Relaxed point defects in Ca3Si2P4 (P21/c)

Each is one defect in a periodic cell, named by the atoms that it adds and removes. Nearby atoms may have rearranged, and its site needn't be the most stable one. Unless it was free, the lattice is the bulk crystal's, which may come from another functional.

Co in place of one Si atom (Ca36CoP48Si23, charge +2, atomic moments summing to 0.8 μB), loosely relaxed in r2SCAN:
108
Lattice="-9.6652 0 6.4334 1.9447 0 12.8744 0 17.2406 0" pbc="T T T"
P -0.191 11.748 1.239
P -0.695 7.562 1.511
P -0.579 16.147 1.623
P -1.05 3.21 1.775
Si -2.73 2.213 3.012
Ca -2.776 11.793 3.119
Ca -3.078 16.165 3.113
Ca -3.13 7.603 3.175
Ca 0.485 1.063 3.272
Ca 0.199 5.439 3.291
Si 0.13 15.019 3.378
Si -3.766 4.164 3.748
P -5.42 12.026 4.594
P -1.532 14.014 4.624
P -5.501 16.051 4.715
P -2.007 1.051 4.753
P -5.499 7.477 4.872
P -1.864 9.699 4.862
P -5.556 3.438 4.977
P -2.366 5.429 4.998
Si -7.252 12.71 5.728
Si -0.131 12.797 5.913
Si -4.049 6.415 6.236
P -8.502 10.539 6.216
Ca -4.341 9.723 6.334
Ca -4.073 14.068 6.32
Ca -4.43 0.987 6.387
Ca -7.822 16.23 6.43
Ca -0.764 16.254 6.449
Ca -8.176 3.143 6.489
Ca -1.112 3.139 6.479
Ca -0.838 7.535 6.467
Ca -7.867 7.336 6.564
Si -1.138 10.833 6.635
Si -5.051 4.441 6.963
Co -7.538 11.739 7.684
P -6.879 9.702 7.811
P -6.611 13.776 7.812
P -2.828 11.814 7.852
P 0.353 13.826 7.882
P -3.318 7.571 7.982
P 0.324 9.776 7.992
P -6.752 1.163 8.103
P 0.335 1.174 8.096
P -3.181 16.165 8.076
P -3.634 3.206 8.212
P 0.204 5.109 8.173
P -6.835 5.151 8.218
Si -1.432 13.077 9.101
Si -8.4 13.077 9.21
Ca 1.282 7.424 9.427
Si -5.302 2.199 9.454
Ca -5.708 7.571 9.643
Ca -5.266 11.822 9.639
Ca -5.66 16.157 9.577
Ca 1.423 16.182 9.551
Ca -2.091 1.07 9.713
Ca -2.383 5.442 9.705
Ca -9.137 9.616 9.656
Ca -2.032 9.605 9.661
Si -2.447 15.035 9.832
Si -6.335 4.145 10.209
Si 0.742 4.14 10.18
P -0.901 12.034 11.071
P -4.109 14.04 11.096
P -4.574 1.054 11.205
P -8.011 12.031 11.157
P -8.096 16.043 11.176
P -0.992 16.058 11.176
P -8.045 7.452 11.328
P -0.895 7.475 11.297
P -4.456 9.646 11.293
P -8.135 3.435 11.418
P -1.042 3.444 11.417
P -4.925 5.408 11.458
Si -2.691 12.778 12.317
Si -6.606 6.411 12.691
Si 0.508 6.393 12.653
Ca -7.002 0.993 12.821
Ca 0.095 0.996 12.824
Ca -6.943 9.69 12.783
Ca 0.081 9.686 12.831
Ca -6.661 14.08 12.789
Ca 0.436 14.072 12.762
Ca -3.658 3.154 12.937
Ca -3.362 7.508 12.927
Ca -3.315 16.253 12.892
Si -3.74 10.819 13.032
Si -7.629 4.437 13.4
Si -0.526 4.444 13.403
P -5.417 11.794 14.311
P -2.177 13.785 14.295
P -2.275 9.787 14.386
P -2.229 1.179 14.536
P -5.855 7.578 14.452
P -5.748 16.175 14.503
P -6.206 3.206 14.649
P -2.309 5.185 14.631
Si -3.973 13.071 15.504
Si -7.876 2.197 15.882
Ca -7.987 11.88 15.957
Ca -4.659 1.069 16.148
Ca -4.923 5.434 16.13
Ca -4.508 9.617 16.059
Si -5.001 15.029 16.239
P -6.703 14.028 17.465
P -7.148 1.053 17.635
P -7.486 5.427 17.828
